Relaxed point defects in InVO4 (I41/amd)

Each is one defect in a periodic cell, named by the atoms that it adds and removes. Nearby atoms may have rearranged, and its site needn't be the most stable one. Unless it was free, the lattice is the bulk crystal's, which may come from another functional.

One O vacancy (In16O63V16), relaxed in r2SCAN:
95
Lattice="6.8069 -6.8069 6.3302 13.6138 0 12.6605 -13.6138 13.6138 0" pbc="T T T"
O -6.807 7.288 1.314
V 0 1.556 2.355
In -3.422 5.083 2.4
V -6.807 8.612 2.393
In -10.22 11.886 2.393
O -1.337 1.481 3.375
O 1.337 1.481 3.375
O -8.132 8.579 3.483
O -5.482 8.579 3.483
O 3.426 -3.006 4.462
O 3.414 -0.347 4.523
O -3.419 3.804 4.451
O -3.394 6.454 4.505
O 0 3.609 4.88
O -6.807 10.691 5.084
In -6.807 8.611 5.456
V 3.411 -1.692 5.565
In 0 1.61 5.575
V -3.411 5.115 5.567
O 2.078 1.724 6.021
O -2.085 8.536 6.034
O 4.725 1.739 6.077
O -4.752 8.468 6.113
O 4.75 -1.713 6.619
O -2.059 5.063 6.604
O 2.093 -1.729 6.659
O -4.722 5.109 6.664
V 3.391 1.696 7.131
V -3.392 8.488 7.139
In 6.807 -1.734 7.155
In 0 5.212 7.171
O 6.807 -3.949 7.596
O 6.807 0.399 7.581
O 0 7.304 7.56
O 0 3.122 7.655
O 3.388 0.358 8.186
O 3.382 3.007 8.23
O -3.353 7.147 8.19
O -3.414 9.805 8.237
V 6.807 1.728 8.674
In 3.413 5.079 8.723
V 0 8.586 8.733
In -3.385 11.89 8.73
O 5.486 -1.745 9.174
O 8.128 -1.745 9.174
O -1.325 5.176 9.21
O 1.325 5.176 9.21
O 5.485 1.657 9.776
O 8.128 1.657 9.776
O -1.332 8.526 9.794
O 1.332 8.526 9.794
In 10.214 -5.082 10.305
V 6.807 -1.806 10.263
In 3.429 1.717 10.304
V 0 5.195 10.293
O 10.226 -3.003 10.781
O 10.2 -0.353 10.835
O 3.38 3.8 10.793
O 3.393 6.46 10.853
O 0 6.529 11.317
O 0 10.603 11.275
O 6.807 -0.518 11.406
O 6.807 3.667 11.367
In 6.807 1.586 11.823
V 10.218 -1.692 11.898
V 3.396 5.115 11.896
In 0 8.583 11.932
O 8.892 1.729 12.364
O 11.559 1.661 12.443
O 2.082 8.546 12.407
O 4.729 8.53 12.352
O 8.866 -1.744 12.934
O 2.057 5.094 12.95
O 11.529 -1.698 12.994
O 4.714 5.078 12.989
V 10.199 1.681 13.469
In 6.807 5.187 13.535
V 3.416 8.503 13.462
In 13.614 -1.224 13.636
O 13.614 -3.713 14.009
O 6.807 3.149 14.083
O 10.16 0.34 14.52
O 3.419 7.165 14.516
O 10.221 2.998 14.567
O 3.425 9.813 14.56
O 12.28 -1.667 15.644
O 14.947 -1.667 15.644
O 5.484 5.238 15.583
O 8.13 5.238 15.583
In 16.992 -5.09 16.634
In 10.207 1.724 16.635
V 13.614 -1.774 16.708
V 6.807 5.181 16.671
O 6.807 6.489 17.825
O 13.614 -0.478 17.852
